Relaxed structures: amorphous Sb38In20Te27Se15

A learned potential made each cell by melting and quenching, and DFT then relaxed it at 0 K.

A cell of the glass, with its volume free (20 In, 38 Sb, 15 Se and 27 Te atoms), relaxed in r2SCAN+rVV10:
100
Lattice="14.7224 0 0 0 14.7224 0 0 0 14.7224" pbc="T T T"
Te 2.702 12.686 0.441
Sb 1.143 6.274 0.628
In 5.481 6.414 0.641
Se 5.959 14.48 0.704
Sb 14.331 3.885 0.82
Sb 13.796 9.795 0.752
In 1.929 10.039 1.175
Se 13.98 0.55 1.263
Sb 6.225 10.329 1.254
Sb 4.011 2.135 1.538
Sb 12.082 13.28 1.504
In 11.195 2.115 1.567
Sb 11.928 6.344 1.573
Se 8.444 2.408 1.664
Sb 10.686 10.574 1.955
In 8.387 14.375 2.015
Te 9.512 7.647 2.269
Sb 4.823 12.772 2.328
Sb 2.229 4.275 2.374
Sb 14.348 7.664 2.741
Te 8.221 11.577 3.033
Sb 12.344 4.11 3.21
Te 2.426 0.405 3.373
Te 4.542 5.9 3.388
Sb 8.027 5.274 3.516
Te 10.852 0.063 3.626
Te 2.331 8.757 3.7
Sb 5.667 3.249 3.994
Te 14.282 12.344 4.127
Sb 11.939 10.367 4.601
Te 6.776 0.298 4.76
In 1.526 2.789 4.818
Te 10.005 4.031 5.049
Sb 7.204 7.61 5.048
Te 4.092 11.611 5.381
Se 13.742 2.073 5.491
Sb 13.201 6.572 5.471
In 1.336 10.664 5.6
Te 9.926 8.208 5.715
In 3.991 14.562 5.814
Se 3.95 2.864 6.037
Te 0.974 5.458 6.214
Sb 10.374 12.202 6.26
In 14.192 14.25 6.285
Sb 7.386 12.977 6.688
Sb 10.73 1.287 7.015
Te 13.861 8.903 7.019
Se 1.769 0.269 7.341
Se 7.251 3.966 7.303
Sb 4.134 6.057 7.646
In 13.912 3.693 7.724
Sb 11.372 5.319 7.66
Sb 6.975 6.549 7.711
In 9.491 9.988 7.946
Sb 12.076 13.661 8.072
Sb 8.355 0.413 8.349
Se 6.726 9.871 8.252
In 4.233 11.192 8.268
Se 3.247 8.416 8.462
Te 1.281 11.459 8.494
Te 5.275 13.851 8.605
Sb 3.343 2.335 9.159
Sb 0.5 7.394 9.177
Sb 10.925 2.882 9.401
Sb 7.988 3.365 9.711
Se 12.143 10.727 10.048
In 1.523 13.912 9.951
Te 12.506 6.512 10.136
Se 14.062 0.681 10.198
Sb 0.652 2.997 10.164
Sb 4.486 4.741 10.261
In 10.342 8.541 10.295
In 8.822 6.035 10.426
In 14.584 9.784 10.658
Sb 10.014 0.103 10.762
Sb 6.979 10.289 10.883
Se 4.421 10.942 11.139
In 3.643 8.262 11.279
Sb 3.626 0.459 11.514
Te 6.455 7.54 11.536
Te 2.185 5.796 11.584
Sb 10.808 12.063 11.915
Te 7.537 0.602 12.157
Te 0.93 11.902 12.238
Te 13.298 3.978 12.848
Se 9.186 5.021 13.126
Te 14.188 8.118 13.23
Te 10.116 8.839 13.242
In 5.016 12.989 13.218
Sb 13.883 0.476 13.364
Sb 11.293 1.798 13.441
In 11.727 6.369 13.417
Sb 13.156 12.337 13.506
Te 2.094 1.472 13.637
Se 7.111 11.354 13.8
In 7.734 2.861 13.907
Te 5.127 4.012 13.858
Te 3.908 8.675 14.321
In 8.032 7.173 14.383
Se 10.107 13.917 14.576

A cell of the glass, with its volume free (20 In, 38 Sb, 15 Se and 27 Te atoms), relaxed in r2SCAN+rVV10:
100
Lattice="14.8048 0 0 0 14.8048 0 0 0 14.8048" pbc="T T T"
Te 9.004 0.778 0.353
Te 10.331 4.472 0.469
Te 13.976 10.856 0.626
Se 13.299 0.366 0.891
In 11.073 13.723 0.873
Sb 5.003 0.015 0.976
Sb 2.081 1.924 1.352
Se 6.218 2.361 1.566
Te 0.879 6.127 1.55
Te 6.311 9.462 1.602
Sb 14.522 3.514 1.7
Sb 7.857 5.237 1.771
Sb 1.404 9.573 1.922
In 0.697 14.224 2.147
Te 12.018 7.243 2.347
Se 4.786 5.82 2.497
Sb 8.65 7.986 2.462
Sb 7.697 11.712 2.534
Sb 2.648 12.135 2.622
In 4.108 3.297 2.878
Sb 11.316 9.91 2.952
Sb 10.889 2.249 3.099
Se 10.835 12.946 3.333
Sb 5.551 13.45 3.47
Se 7.662 0.198 4.237
Te 4.056 9.089 4.188
Sb 13.609 11.24 4.268
Sb 12.448 4.327 4.404
Sb 14.715 8.624 4.45
Sb 8.89 3.909 4.452
Sb 0.244 3.114 4.594
In 11.763 0.149 4.757
Te 14.68 0.3 4.814
Sb 5.089 6.556 4.963
Se 7.757 10.933 5.129
Sb 8.008 6.949 5.198
Te 4.015 2.3 5.497
Sb 10.748 9.168 5.737
Te 2.324 12.062 5.749
In 6.843 2.39 5.78
In 5.157 11.409 6.015
Sb 12.718 7.161 6.241
In 8.297 13.337 6.158
Sb 2.057 9.184 6.291
Sb 10.804 3.264 6.468
Te 2.078 6.055 6.965
Sb 12.494 11.159 6.972
Te 10.884 13.674 7.212
Se 6.318 4.922 7.533
Se 6.141 13.383 7.737
In 7.734 8.1 7.894
Se 8.013 1.616 8.01
Te 10.102 5.607 8.022
Te 5.115 9.364 8.038
Sb 2.171 14.618 8.144
In 3.844 4.207 8.156
Se 14.251 14.349 8.33
Te 13.981 4.361 8.649
Sb 13.533 8.376 8.714
In 0.506 11.062 8.802
Te 9.374 10.349 9.006
Sb 7.972 3.866 9.259
In 6.677 11.362 9.347
In 1.049 6.869 9.589
In 13.749 1.805 9.682
Te 3.089 1.95 9.692
Se 11.123 1.877 9.802
Te 2.806 12.768 10.172
Sb 11.773 4.879 10.426
Se 7.325 7.112 10.401
Se 2.506 9.132 10.381
Se 12.026 7.528 10.656
In 13.004 13.589 10.757
Te 4.206 5.222 10.985
Te 13.482 10.867 11.21
Sb 10.218 13.699 11.368
In 8.62 9.152 11.467
In 4.803 8.015 11.557
Sb 1.353 4.946 11.786
Sb 6.445 14.248 11.806
Se 14.702 0.579 11.851
Te 6.818 2.197 11.891
Te 6.279 10.704 12.045
Sb 10.218 1.543 12.434
In 3.631 14.323 12.575
Sb 1.223 8.885 12.676
Sb 9.286 5.598 12.931
Sb 0.731 11.7 13.114
Te 13.377 4.569 13.18
In 12.889 1.734 13.407
Sb 2.604 2.151 13.371
Te 10.56 11.937 13.589
Te 9.872 8.246 13.779
In 5.204 3.271 13.938
Te 6.615 5.882 14.015
Sb 3.602 8.42 14.23
Sb 2.75 5.654 14.272
In 13.209 7.643 14.319
Te 3.6 12.074 14.472
Sb 7.237 13.482 14.492

A cell of the glass, with its volume free (20 In, 38 Sb, 15 Se and 27 Te atoms), relaxed in r2SCAN+rVV10:
100
Lattice="14.7876 0 0 0 14.7876 0 0 0 14.7876" pbc="T T T"
Te 14.055 2.009 0.317
Te 7.139 10.745 0.657
Sb 6.968 2.329 0.852
In 10.176 5.653 0.888
In 1.997 1.434 1.018
Sb 9.779 1.445 1.131
In 14.083 4.764 1.145
Se 2.483 11.345 1.067
Sb 13.002 10.961 1.16
Sb 11.493 13.469 1.255
Sb 3.831 3.564 1.378
In 5.498 12.91 1.685
Te 1.918 5.675 1.758
Sb 5.596 6.537 1.822
Sb 0.484 12.701 2.115
Te 7.684 4.668 2.343
Te 10.168 8.298 2.42
Sb 13.341 0.576 2.656
Sb 3.509 9.576 2.741
In 7.261 8.715 2.757
Se 7.749 14.227 2.782
Sb 8.941 11.921 2.939
Te 12.007 4.774 3.145
Te 14.323 7.849 3.083
Te 2.506 0.002 3.41
Sb 11.12 2.158 3.643
Sb 12.43 9.884 3.728
Sb 4.613 11.836 4.205
Se 10.62 13.603 4.661
Se 4.539 7.515 4.849
Te 14.726 11.84 4.795
Sb 7.129 10.637 4.905
In 1.806 9.549 5.022
Se 4.578 3.438 5.154
Te 0.735 4.16 5.163
Se 8.638 2.413 5.537
In 8.037 14.644 5.475
Sb 13.839 6.543 5.599
In 1.556 1.235 5.812
Te 8.068 6.466 5.9
In 3.023 5.609 5.962
Sb 10.224 10.135 6.286
Te 5.377 14.214 6.405
In 6.723 4.011 6.484
Se 1.069 7.728 6.779
Te 13.759 0.951 6.921
Sb 11.503 12.618 6.927
Se 11.424 4.372 7.018
Sb 5.869 7.969 7.054
Te 3.523 10.654 7.184
Sb 1.917 12.958 7.323
Sb 3.88 1.819 7.426
Te 12.031 8.489 7.68
In 9.762 2.623 8.045
In 10.06 6.428 8.056
Te 9.034 13.864 8.143
Sb 14.086 3.488 8.194
Te 4.394 5.94 8.43
Sb 8.546 10.702 8.615
Sb 14.681 11.378 8.74
Se 7.323 3.288 8.904
Se 1.963 3.499 8.87
In 6.22 14.462 9.302
Se 8.183 8.171 9.481
Te 3.197 14.346 9.586
Se 14.29 6.599 9.916
Sb 10.727 0.758 10.032
Te 14.043 13.69 10.204
Te 6.139 11.702 10.45
Sb 10.633 11.744 10.405
Te 10.164 5.202 10.692
In 6.669 5.469 10.66
Sb 12.342 9.41 10.692
Te 3.415 8.554 10.839
Te 13.278 2.466 10.925
Sb 1.791 10.955 10.95
Sb 1.872 1.973 11.013
Sb 8.171 0.904 11.506
In 9.981 7.946 11.453
Te 4.643 2.596 11.637
In 12.849 5.193 11.584
In 1.209 6.814 11.852
Sb 8.397 11.29 12.242
Se 1.172 4.166 12.717
Sb 14.486 10.236 12.838
In 4.215 12.205 12.773
In 14.46 13.117 12.998
Sb 7.944 3.363 13.066
Sb 3.675 4.512 13.475
Se 11.988 13.889 13.541
Te 2.145 14.489 13.545
Sb 3.987 9.126 13.609
Sb 5.786 6.731 13.67
Sb 8.441 13.826 13.697
Te 8.588 7.533 13.859
Sb 10.645 3.357 13.992
Te 12.916 6.637 14.073
Se 5.829 14.247 14.106
Sb 1.215 8.222 14.347
In 10.198 10.105 14.668

A cell of the glass, with its volume free (20 In, 38 Sb, 15 Se and 27 Te atoms), relaxed in r2SCAN+rVV10:
100
Lattice="14.6936 0 0 0 14.6936 0 0 0 14.6936" pbc="T T T"
In 2.553 10.532 0.045
In 9.262 14.058 0.283
Sb 1.544 3.492 0.452
In 12.093 12.019 0.806
Se 14.67 12.023 1.013
Te 0.855 7.814 1.188
Te 5.187 3.031 1.251
Sb 8.519 6.326 1.29
Sb 5.496 13.166 1.277
Sb 0.686 0.904 1.385
Sb 10.583 3.649 1.409
Se 11.444 14.436 1.706
Sb 6.821 8.534 1.994
Se 7.923 12.352 2.05
Te 13.232 3.306 2.53
Te 11.527 9.738 2.506
In 4.374 6.911 2.561
In 14.424 9.951 2.643
Sb 3.998 10.78 2.693
Sb 10.906 6.181 2.912
Sb 3.588 1.513 2.997
Te 8.726 1.941 3.033
In 7.202 4.369 2.96
Se 2.276 12.489 3.755
Te 1.016 5.021 4.219
Te 5.603 14.563 4.166
Sb 8.209 9.436 4.347
Sb 3.086 8.673 4.502
Se 5.334 5.377 4.557
Sb 12.967 1.686 4.793
Sb 10.938 11.393 4.814
Te 13.433 13.029 4.78
In 3.365 3.568 4.944
Sb 9.468 5.316 5.213
Sb 0.601 10.826 5.207
Sb 13.287 7.398 5.41
Sb 10.225 2.098 5.583
Sb 6.173 11.062 5.585
In 3.676 13.336 5.967
Se 9.847 14.311 6.161
In 13.831 3.934 6.289
Te 7.863 7.401 6.288
Sb 1.425 6.857 6.567
Te 6.256 2.111 6.732
Te 12.476 9.786 6.715
Te 4.661 9 6.9
Te 1.965 0.638 7.088
Sb 11.655 5.732 7.134
Te 8.236 11.546 7.429
In 12.277 13.779 7.364
Sb 3.567 2.905 7.697
In 4.637 5.94 7.657
In 2.585 11.528 8.043
Sb 6.561 14.29 8.146
Sb 7.372 4.376 8.244
Te 0.939 4.621 8.424
In 10.298 2.969 8.585
Se 12.809 1.3 8.714
Se 0.071 12.693 8.666
Sb 9.897 8.486 8.776
Te 1.233 8.939 8.772
Te 11.1 12.224 9.467
Sb 13.326 6.39 9.858
Sb 8.493 0.694 9.973
Te 5.631 9.765 10.032
In 13.625 10.545 9.951
Te 8.515 6.366 10.132
Sb 4.837 0.059 10.548
Sb 8.315 10.41 10.472
Te 4.057 5.774 10.614
Sb 6.761 2.894 10.673
Se 11.837 8.538 10.73
Te 3.209 12.395 10.82
In 0.919 14.072 10.846
In 11.812 14.649 10.772
Sb 11.874 4.047 10.914
Te 1.271 2.167 11.039
In 2.447 8.034 11.375
In 6.142 7.489 11.718
Sb 7.047 13.433 11.868
Sb 0.323 6.217 12.212
Te 0.566 10.183 12.384
Se 13.548 13.534 12.433
Sb 10.225 5.773 12.486
Se 8.322 8.794 12.709
Te 10.624 1.487 12.859
Sb 3.248 2.166 13.149
Sb 8.293 3.593 13.102
Sb 13.984 3.664 13.244
Te 10.201 11.835 13.411
Se 4.092 8.318 13.574
Se 5.531 11.614 13.728
Se 6.51 5.666 13.775
Sb 13.623 8.136 13.813
Te 6.85 0.572 14.073
In 13.107 0.788 14.33
Te 2.58 14.32 14.26
Se 12.349 5.401 14.574
Sb 3.937 5.754 14.551
In 7.747 10.509 14.669

A cell of the glass, with its volume free (20 In, 38 Sb, 15 Se and 27 Te atoms), relaxed in r2SCAN+rVV10:
100
Lattice="14.7901 0 0 0 14.7901 0 0 0 14.7901" pbc="T T T"
In 14.552 9.302 0.436
Sb 9.506 14.588 0.368
Te 11.783 2.622 0.645
Sb 7.435 6.67 0.738
Sb 11.598 12.64 0.66
Sb 4.844 5.15 0.94
In 11.387 7.076 0.872
Sb 1.158 4.172 1.146
In 5.469 13.115 1.455
Se 6.179 0.886 1.667
Te 5.871 9.202 1.775
Sb 8.48 10.483 1.842
Se 12.355 9.472 1.896
Sb 3.353 11.275 1.851
Te 1.04 13.021 1.995
In 13.291 0.277 2.116
Sb 2.416 1.707 2.055
In 13.566 3.901 2.628
Sb 7.87 3.523 2.726
Te 1.321 8.364 2.798
Sb 2.767 5.746 3.029
Se 11.901 5.866 3.234
Sb 8.862 14.462 3.327
Se 10.153 2.545 3.56
Se 9.26 8.748 3.569
Te 7.095 12.266 3.748
In 13.476 7.918 3.77
Sb 6.289 1.527 4.221
Te 3.845 3.076 4.158
Te 11.211 13.044 4.389
Se 13.209 2.255 4.641
Te 7.979 5.667 4.575
Sb 3.461 11.311 4.77
Sb 0.784 1.088 4.912
Sb 0.528 11.245 4.943
Te 3.788 14.08 5.205
In 10.186 10.484 5.281
Te 4.399 7.388 5.48
In 9.571 3.52 5.934
Se 0.432 5.543 6.05
Te 12.469 9.01 6.16
Sb 5.756 4.977 6.42
Sb 14.601 13.627 6.474
Se 11.348 5.273 6.794
In 1.23 3.157 6.894
In 10.239 13.896 6.959
In 2.091 7.178 7.225
Te 8.14 10.69 7.233
Sb 9.54 7.266 7.257
Te 7.54 2.35 7.418
Sb 7.464 13.498 7.389
Sb 1.02 9.955 7.526
Se 11.366 1.363 7.675
Sb 2.299 14.081 7.823
Se 3.563 3.87 8.034
Sb 3.433 11.436 8.084
Sb 5.493 8.612 8.273
Sb 7.177 6.229 8.69
Te 11.891 12.341 8.827
In 12.42 4.543 9.101
In 13.225 9.414 9.059
Te 14.564 2.699 9.389
In 13.102 0.22 9.564
In 9.475 1.826 9.58
Sb 3.534 7.031 9.722
Te 10.39 8.302 9.711
Te 14.219 6.598 9.92
Se 4.545 0.273 10.121
Sb 8.228 14.032 10.163
In 4.295 2.907 10.323
Sb 9.629 11.539 10.369
Te 0.608 13.346 10.447
Te 6.251 10.216 10.653
Se 10.502 3.989 10.789
Sb 3.69 11.431 10.95
Te 6.832 3.884 11.09
Sb 2.092 9.083 11.119
In 2.343 0.248 11.827
Te 11.475 0.635 11.914
Sb 12.418 7.31 12.006
In 9.419 6.28 12.124
Te 13.293 10.03 12.089
In 6.171 14.617 12.245
Te 2.31 3.026 12.375
Sb 6.59 7.286 12.809
In 10.722 11.287 13.034
Sb 13.337 2.468 13.086
Sb 4.05 5.911 13.06
Te 7.525 2.138 13.177
Sb 13.455 13.29 13.262
Sb 5.495 9.815 13.737
Sb 2.941 8.439 13.805
Se 3.962 14.332 13.825
Te 9.565 8.846 14.037
Se 0.095 0.572 14.104
Te 7.538 12.707 14.18
Te 13.964 6.554 14.282
Sb 0.973 11.716 14.288
Sb 4.319 2.275 14.623
Se 9.609 5.152 14.777

A cell of the glass, with its volume free (20 In, 38 Sb, 15 Se and 27 Te atoms), relaxed in r2SCAN+rVV10:
100
Lattice="14.7975 0 0 0 14.7975 0 0 0 14.7975" pbc="T T T"
Se 12.024 9.688 0.142
Sb 8.437 1.423 0.328
Se 0.082 7.015 0.333
In 13.003 12.2 0.28
Sb 14.144 0.543 0.388
In 5.719 7.829 0.355
Sb 7.944 5.02 0.492
Sb 5.954 2.926 0.557
Sb 13.664 4.506 0.739
Sb 4.239 0.047 0.769
Te 7.742 9.591 1.27
Te 2.81 12.545 1.534
Te 12.013 2.076 1.658
Te 3.992 6.138 1.803
Te 10.83 6.258 1.877
Sb 7.136 13.715 1.961
Te 2.493 2.028 2.385
In 2.854 8.689 2.415
In 12.827 8.355 2.534
Te 0.351 10.087 2.479
In 0.842 14.323 2.672
Sb 9.415 12.058 2.841
Se 13.237 12.668 2.915
Sb 0.422 4.25 3.175
In 9.166 8.104 3.384
Sb 5.523 11.761 3.383
Se 9.013 3.43 3.486
Sb 11.146 14.17 3.722
Sb 5.009 3.938 3.753
Sb 8.352 1.027 4.173
Sb 13.204 2.437 4.234
In 11.505 4.74 4.389
Se 11.183 9.543 4.358
Te 13.962 6.575 4.569
Te 6.651 7.862 4.714
Se 3.466 9.561 4.822
In 4.217 13.685 4.927
In 7.441 4.927 5.232
In 1.145 10.734 5.159
Sb 7.788 12.177 5.237
Te 5.621 1.456 5.33
Te 3.092 5.201 5.424
Te 1.401 13.603 5.463
Se 9.928 6.065 6.061
Sb 10.74 13.13 6.422
In 12.21 7.991 6.551
Sb 7.47 9.684 6.778
Sb 9.054 0.649 6.96
Se 14.607 9.487 7.076
Sb 2.897 1.918 7.181
Se 5.213 13.136 7.405
Sb 0.414 5.262 7.485
Sb 4.901 5.625 7.549
Se 7.587 3.513 7.557
Sb 4.753 10.514 7.6
Te 0.098 2.434 7.668
Te 11.246 2.248 7.832
Te 13.16 13.874 7.798
Te 10.704 9.88 8.184
Sb 9.706 4.658 8.546
In 13.288 11.206 8.564
Te 12.924 6.158 8.736
In 3.086 14.25 8.753
Sb 3.217 7.548 8.914
In 6.491 0.966 9.044
Se 1.594 12.065 9.148
Te 7.597 7.063 9.242
Sb 4.07 3.457 9.287
Te 9.155 13.355 9.643
Sb 1.992 5.278 10.269
Sb 5.692 10.708 10.282
In 10.421 1.033 10.432
In 9.856 8.341 10.381
Sb 0.999 1.169 10.527
Sb 5.347 7.9 10.841
Te 8.569 3.252 11.146
Se 12.988 11.335 11.213
Sb 2.965 11.378 11.274
Sb 4.521 13.792 11.251
Te 0.667 8.589 11.404
In 13.981 13.886 11.491
In 10.484 12 11.68
Te 14.171 3.099 11.835
Te 11.294 6.577 12.075
Se 8.759 9.977 12.202
Sb 5.358 2.353 12.592
Sb 7.4 0.227 12.716
Sb 12.102 0.937 12.771
Te 3.545 5.238 12.794
Sb 2.968 0.717 12.949
In 13.398 8.153 13.206
Se 7.265 6.663 13.304
In 2.179 7.539 13.526
Sb 9.9 3.511 13.707
Te 0.631 12.725 13.711
Sb 9.491 8.234 14.088
Te 10.608 13.434 14.105
Te 6.231 12.846 14.157
Sb 0.968 2.841 14.355
Se 3.692 9.463 14.637
